Relaxed structures from a DFT study of RuO4 adsorbed on TiN(111), with a full layer of NH in the places of the next N

They can include metastable forms and reference structures, such as a clean host or a free molecule. Learned potentials proposed many of the starting structures, and made any amorphous part.

A slab (H12N48O16RuTi48), relaxed in r2SCAN+rVV10 with the first 48 atoms held:
125
Lattice="10.3475 0 0 -5.1737 8.9612 0 0 0 27" pbc="T T F"
O 1.725 0 5
O 6.898 0 5
O -0.862 1.494 5
O 4.311 1.494 5
O 1.725 2.987 5
O 6.898 2.987 5
O -0.862 4.481 5
O 4.311 4.481 5
O -3.449 5.974 5
O 1.725 5.974 5
O -0.862 7.468 5
O 4.311 7.468 5
Ti 3.449 0 5.95
Ti 8.623 0 5.95
Ti 0.862 1.494 5.95
Ti 6.036 1.494 5.95
Ti -1.725 2.987 5.95
Ti 3.449 2.987 5.95
Ti 0.862 4.481 5.95
Ti 6.036 4.481 5.95
Ti -1.725 5.974 5.95
Ti 3.449 5.974 5.95
Ti -4.311 7.468 5.95
Ti 0.862 7.468 5.95
N 0 0 7.17
N 5.174 0 7.17
N 2.587 1.494 7.17
N 7.761 1.494 7.17
N 0 2.987 7.17
N 5.174 2.987 7.17
N -2.587 4.481 7.17
N 2.587 4.481 7.17
N 0 5.974 7.17
N 5.174 5.974 7.17
N -2.587 7.468 7.17
N 2.587 7.468 7.17
Ti 1.725 0 8.389
Ti 6.898 0 8.389
Ti -0.862 1.494 8.389
Ti 4.311 1.494 8.389
Ti 1.725 2.987 8.389
Ti 6.898 2.987 8.389
Ti -0.862 4.481 8.389
Ti 4.311 4.481 8.389
Ti -3.449 5.974 8.389
Ti 1.725 5.974 8.389
Ti -0.862 7.468 8.389
Ti 4.311 7.468 8.389
N 3.451 0.004 9.609
N 0.87 1.508 9.6
N 6.043 1.482 9.6
N -1.723 2.986 9.609
N 3.449 2.994 9.613
N 0.868 4.484 9.613
N 6.03 4.485 9.609
N -1.736 5.975 9.596
N 3.449 5.976 9.612
N 0.87 7.466 9.612
N 6.029 7.466 9.609
N 3.449 8.954 9.612
Ti 0.022 0.042 10.799
Ti 2.586 1.51 10.832
Ti 7.76 1.481 10.832
Ti 0.014 2.995 10.828
Ti 5.195 2.952 10.797
Ti 7.752 4.49 10.82
Ti -0.041 5.977 10.796
Ti -2.596 7.462 10.817
Ti 0.014 8.957 10.829
Ti 2.612 4.526 10.884
Ti 5.13 5.977 10.87
Ti 2.611 7.432 10.88
N 1.723 0.006 12.04
N -0.859 1.486 12.046
N 4.315 1.504 12.046
N 6.897 2.985 12.041
N 4.333 4.45 12.02
N -0.859 4.485 12.039
N 1.678 5.976 12.022
N 6.895 5.976 12.03
N -0.86 7.468 12.04
N 4.331 7.5 12.021
N 1.729 2.998 12.052
N 1.728 8.954 12.052
Ti 6.002 4.487 13.227
Ti 6.004 7.473 13.228
Ti 3.453 0.004 13.284
Ti 0.864 1.505 13.324
Ti 6.039 1.492 13.32
Ti -1.726 2.994 13.284
Ti 3.466 3.058 13.268
Ti 0.906 4.527 13.266
Ti -1.73 5.98 13.294
Ti 0.909 7.433 13.264
Ti 3.465 8.901 13.265
N 0.007 0.001 14.34
N 5.169 0 14.335
N 2.592 1.499 14.332
N 7.767 1.494 14.333
N -0.004 2.991 14.335
N 5.179 2.992 14.339
N -2.578 4.478 14.326
N -0.011 5.976 14.336
N -2.578 7.475 14.326
N 2.526 4.423 14.49
N 5.355 5.978 14.472
N 2.524 7.534 14.495
Ti 3.592 5.981 15.236
H 2.656 1.472 15.346
H 7.828 1.507 15.347
H -0.059 3.033 15.349
H 2.276 3.885 15.322
H 7.707 4.47 15.341
H 5.981 5.974 15.284
H -2.638 7.473 15.341
H 2.272 8.071 15.326
H 5.118 8.838 15.349
H -0.057 8.908 15.348
H 5.119 3.103 15.35
H -0.015 5.972 15.351
O 3.891 4.803 16.727
O 3.909 7.164 16.721
O 6.452 5.967 17.401
Ru 4.804 5.98 17.863
O 4.188 5.989 19.422

A slab (H12N48O16RuTi48), relaxed in r2SCAN+rVV10 with the first 48 atoms held:
125
Lattice="10.3475 0 0 -5.1737 8.9612 0 0 0 27" pbc="T T F"
O 1.725 0 5
O 6.898 0 5
O -0.862 1.494 5
O 4.311 1.494 5
O 1.725 2.987 5
O 6.898 2.987 5
O -0.862 4.481 5
O 4.311 4.481 5
O -3.449 5.974 5
O 1.725 5.974 5
O -0.862 7.468 5
O 4.311 7.468 5
Ti 3.449 0 5.95
Ti 8.623 0 5.95
Ti 0.862 1.494 5.95
Ti 6.036 1.494 5.95
Ti -1.725 2.987 5.95
Ti 3.449 2.987 5.95
Ti 0.862 4.481 5.95
Ti 6.036 4.481 5.95
Ti -1.725 5.974 5.95
Ti 3.449 5.974 5.95
Ti -4.311 7.468 5.95
Ti 0.862 7.468 5.95
N 0 0 7.17
N 5.174 0 7.17
N 2.587 1.494 7.17
N 7.761 1.494 7.17
N 0 2.987 7.17
N 5.174 2.987 7.17
N -2.587 4.481 7.17
N 2.587 4.481 7.17
N 0 5.974 7.17
N 5.174 5.974 7.17
N -2.587 7.468 7.17
N 2.587 7.468 7.17
Ti 1.725 0 8.389
Ti 6.898 0 8.389
Ti -0.862 1.494 8.389
Ti 4.311 1.494 8.389
Ti 1.725 2.987 8.389
Ti 6.898 2.987 8.389
Ti -0.862 4.481 8.389
Ti 4.311 4.481 8.389
Ti -3.449 5.974 8.389
Ti 1.725 5.974 8.389
Ti -0.862 7.468 8.389
Ti 4.311 7.468 8.389
N 0.865 1.488 9.611
N 6.037 1.494 9.609
N -1.718 2.979 9.599
N 3.459 3.003 9.604
N 0.862 4.483 9.609
N 6.035 4.487 9.614
N -1.736 5.98 9.611
N 3.458 5.976 9.612
N -4.309 7.469 9.614
N 0.849 7.468 9.598
N -1.732 8.96 9.613
N 3.461 8.955 9.607
Ti 2.612 1.538 10.806
Ti 7.78 1.48 10.806
Ti 0.001 2.979 10.832
Ti 5.184 2.994 10.83
Ti 7.778 4.446 10.803
Ti 2.592 4.495 10.824
Ti -0.025 5.986 10.813
Ti 2.551 7.463 10.789
Ti -0.012 8.955 10.831
Ti 5.201 6.017 10.881
Ti -2.626 7.478 10.885
Ti -5.14 8.933 10.876
N 1.742 0.028 12.037
N 6.9 0.003 12.029
N -0.859 1.492 12.039
N 4.309 1.497 12.047
N 1.73 2.988 12.045
N 6.904 2.992 12.039
N -0.863 4.485 12.042
N -3.417 5.929 12.014
N 1.728 5.982 12.03
N -0.867 7.469 12.049
N 4.254 7.47 11.999
N 4.32 4.496 12.052
Ti -1.753 5.985 13.247
Ti 3.475 8.938 13.218
Ti 3.414 0.005 13.259
Ti 0.882 1.455 13.256
Ti 6.039 1.51 13.29
Ti 3.453 3.01 13.305
Ti 8.623 2.974 13.3
Ti 0.871 4.482 13.286
Ti 6.029 4.596 13.34
Ti 3.541 6.03 13.332
Ti 0.86 7.47 13.29
N 5.186 0.006 14.329
N 2.592 1.506 14.341
N 7.755 1.492 14.329
N -0.001 2.991 14.328
N 5.177 2.983 14.331
N -2.577 4.479 14.344
N 2.574 4.485 14.33
N 0.01 5.973 14.33
N 2.578 7.48 14.324
N 5.13 5.909 14.397
N 10.281 0.109 14.483
N -2.452 7.468 14.529
Ti 6.015 7.438 15.032
H 5.222 0.042 15.344
H 9.92 0.532 15.342
H 7.756 1.336 15.336
H 0.045 2.988 15.342
H 5.211 3.014 15.346
H 2.601 4.62 15.34
H 0.039 5.921 15.344
H 2.592 7.56 15.34
H 2.58 1.505 15.356
H -2.556 4.462 15.359
H -1.87 7.467 15.368
H 4.4 5.684 16.336
O 5.82 7.458 16.803
O 3.707 5.904 16.992
O 3.265 8.784 17.099
Ru 4.202 7.531 17.825
O 4.471 7.376 19.474

A slab (H12N48O16RuTi48), relaxed in rev-vdW-DF2 with the first 48 atoms held:
125
Lattice="10.362 0 0 -5.181 8.9737 0 0 0 27.0378" pbc="T T F"
O 1.727 0 5.007
O 6.908 0 5.007
O -0.863 1.496 5.007
O 4.317 1.496 5.007
O 1.727 2.991 5.007
O 6.908 2.991 5.007
O -0.863 4.487 5.007
O 4.317 4.487 5.007
O -3.454 5.982 5.007
O 1.727 5.982 5.007
O -0.863 7.479 5.007
O 4.317 7.479 5.007
Ti 3.454 0 5.958
Ti 8.635 0 5.958
Ti 0.863 1.496 5.958
Ti 6.045 1.496 5.958
Ti -1.727 2.991 5.958
Ti 3.454 2.991 5.958
Ti 0.863 4.487 5.958
Ti 6.045 4.487 5.958
Ti -1.727 5.982 5.958
Ti 3.454 5.982 5.958
Ti -4.317 7.479 5.958
Ti 0.863 7.479 5.958
N 0 0 7.18
N 5.181 0 7.18
N 2.591 1.496 7.18
N 7.772 1.496 7.18
N 0 2.991 7.18
N 5.181 2.991 7.18
N -2.591 4.487 7.18
N 2.591 4.487 7.18
N 0 5.982 7.18
N 5.181 5.982 7.18
N -2.591 7.479 7.18
N 2.591 7.479 7.18
Ti 1.727 0 8.401
Ti 6.908 0 8.401
Ti -0.863 1.496 8.401
Ti 4.317 1.496 8.401
Ti 1.727 2.991 8.401
Ti 6.908 2.991 8.401
Ti -0.863 4.487 8.401
Ti 4.317 4.487 8.401
Ti -3.454 5.982 8.401
Ti 1.727 5.982 8.401
Ti -0.863 7.479 8.401
Ti 4.317 7.479 8.401
N 3.456 0.004 9.622
N 0.871 1.51 9.612
N 6.051 1.485 9.613
N -1.726 2.99 9.622
N 3.454 2.999 9.626
N 0.869 4.49 9.626
N 6.038 4.491 9.622
N -1.738 5.983 9.609
N 3.453 5.984 9.625
N 0.871 7.477 9.625
N 6.038 7.477 9.622
N 3.454 8.967 9.625
Ti 0.021 0.041 10.816
Ti 2.59 1.511 10.848
Ti 7.771 1.484 10.847
Ti 0.013 2.999 10.844
Ti 5.201 2.958 10.814
Ti 7.765 4.495 10.835
Ti -0.039 5.985 10.813
Ti -2.598 7.474 10.833
Ti 0.013 8.971 10.844
Ti 2.614 4.53 10.895
Ti 5.14 5.986 10.882
Ti 2.613 7.444 10.892
N 4.336 4.462 12.04
N 1.687 5.985 12.042
N 6.904 5.985 12.045
N 4.334 7.505 12.042
N 1.725 0.005 12.056
N 4.321 1.507 12.062
N 9.501 1.488 12.062
N 1.731 3.002 12.067
N 6.906 2.99 12.057
N -0.86 4.491 12.055
N -0.86 7.478 12.056
N 1.731 8.967 12.067
Ti 6.012 4.491 13.244
Ti 6.013 7.484 13.245
Ti 3.456 0.003 13.296
Ti 0.865 1.507 13.337
Ti 6.047 1.494 13.333
Ti -1.729 2.997 13.296
Ti 3.47 3.058 13.281
Ti 0.903 4.531 13.279
Ti -1.733 5.988 13.306
Ti 0.905 7.444 13.277
Ti 3.47 8.917 13.279
N 0.007 0.002 14.365
N 5.175 0.002 14.361
N 2.595 1.501 14.358
N 7.777 1.497 14.359
N -0.005 2.994 14.361
N 5.187 2.995 14.365
N -2.58 4.484 14.351
N -0.013 5.984 14.361
N -2.58 7.486 14.351
N 2.526 4.423 14.518
N 5.368 5.985 14.5
N 2.523 7.551 14.523
Ti 3.591 5.99 15.249
H 5.998 5.981 15.32
H 2.658 1.474 15.381
H 7.838 1.51 15.382
H -0.06 3.037 15.384
H 5.124 3.106 15.384
H 2.27 3.884 15.358
H 7.725 4.475 15.376
H -0.014 5.982 15.385
H -2.635 7.485 15.376
H 2.262 8.09 15.362
H -0.058 8.922 15.383
H 5.122 8.855 15.384
O 3.879 4.809 16.759
O 3.906 7.174 16.753
O 6.464 5.967 17.433
Ru 4.806 5.984 17.899
O 4.196 5.995 19.474

A slab (H12N48O16RuTi48), relaxed in vdW-DF2 with the first 48 atoms held:
125
Lattice="10.6041 0 0 -5.3021 9.1834 0 0 0 27.6696" pbc="T T F"
O 1.768 0 5.124
O 7.069 0 5.124
O -0.883 1.531 5.124
O 4.418 1.531 5.124
O 1.768 3.061 5.124
O 7.069 3.061 5.124
O -0.883 4.592 5.124
O 4.418 4.592 5.124
O -3.535 6.122 5.124
O 1.768 6.122 5.124
O -0.883 7.653 5.124
O 4.418 7.653 5.124
Ti 3.534 0 6.098
Ti 8.837 0 6.098
Ti 0.883 1.531 6.098
Ti 6.186 1.531 6.098
Ti -1.768 3.061 6.098
Ti 3.534 3.061 6.098
Ti 0.883 4.592 6.098
Ti 6.186 4.592 6.098
Ti -1.768 6.122 6.098
Ti 3.534 6.122 6.098
Ti -4.418 7.653 6.098
Ti 0.883 7.653 6.098
N 0 0 7.348
N 5.302 0 7.348
N 2.651 1.531 7.348
N 7.953 1.531 7.348
N 0 3.061 7.348
N 5.302 3.061 7.348
N -2.651 4.592 7.348
N 2.651 4.592 7.348
N 0 6.122 7.348
N 5.302 6.122 7.348
N -2.651 7.653 7.348
N 2.651 7.653 7.348
Ti 1.768 0 8.597
Ti 7.069 0 8.597
Ti -0.883 1.531 8.597
Ti 4.418 1.531 8.597
Ti 1.768 3.061 8.597
Ti 7.069 3.061 8.597
Ti -0.883 4.592 8.597
Ti 4.418 4.592 8.597
Ti -3.535 6.122 8.597
Ti 1.768 6.122 8.597
Ti -0.883 7.653 8.597
Ti 4.418 7.653 8.597
N 3.536 0.003 9.847
N 0.892 1.546 9.836
N 6.193 1.518 9.836
N -1.766 3.06 9.847
N 3.536 3.067 9.849
N 0.889 4.596 9.848
N 6.178 4.594 9.845
N -1.78 6.123 9.832
N 3.534 6.123 9.848
N 0.89 7.65 9.848
N 6.178 7.652 9.845
N 3.535 9.177 9.849
Ti 0.027 0.054 11.065
Ti 2.65 1.55 11.101
Ti 7.953 1.514 11.1
Ti 5.327 3.014 11.063
Ti 0.018 3.074 11.095
Ti 7.94 4.604 11.086
Ti -0.053 6.124 11.061
Ti -2.665 7.644 11.084
Ti 0.018 9.175 11.095
Ti 2.683 4.646 11.164
Ti 5.246 6.125 11.151
Ti 2.682 7.607 11.161
N 1.766 0.006 12.333
N -0.878 1.525 12.337
N 4.425 1.539 12.337
N 1.772 3.074 12.347
N 7.068 3.058 12.334
N -0.884 4.597 12.33
N 4.445 4.551 12.312
N 1.709 6.124 12.312
N 7.065 6.124 12.326
N -0.885 7.651 12.331
N 4.444 7.695 12.312
N 1.772 9.173 12.347
Ti 6.144 4.6 13.55
Ti 3.538 0.004 13.611
Ti -1.768 3.066 13.611
Ti 3.55 3.145 13.594
Ti 0.942 4.643 13.593
Ti -1.771 6.127 13.639
Ti 0.944 7.61 13.592
Ti 6.145 7.654 13.55
Ti 3.549 9.108 13.591
Ti 0.884 1.541 13.668
Ti 6.187 1.528 13.664
N 0.007 0.002 14.678
N 5.296 0.003 14.672
N 2.654 1.534 14.669
N 7.957 1.532 14.669
N -0.005 3.062 14.673
N 5.308 3.063 14.678
N -2.638 4.589 14.662
N -0.012 6.124 14.676
N -2.638 7.659 14.662
N 2.589 4.539 14.843
N 5.478 6.125 14.831
N 2.588 7.712 14.845
Ti 3.687 6.127 15.647
H 6.112 6.123 15.639
H 2.721 1.522 15.688
H 8.023 1.536 15.688
H -0.052 3.114 15.691
H 5.262 3.157 15.694
H 2.334 4.011 15.684
H 7.91 4.568 15.682
H -0.006 6.122 15.695
H -2.693 7.675 15.682
H 2.333 8.24 15.686
H -0.049 9.129 15.69
H 5.259 9.085 15.694
O 3.971 4.92 17.148
O 3.981 7.338 17.144
O 6.556 6.119 17.98
Ru 4.854 6.127 18.373
O 4.169 6.136 19.945
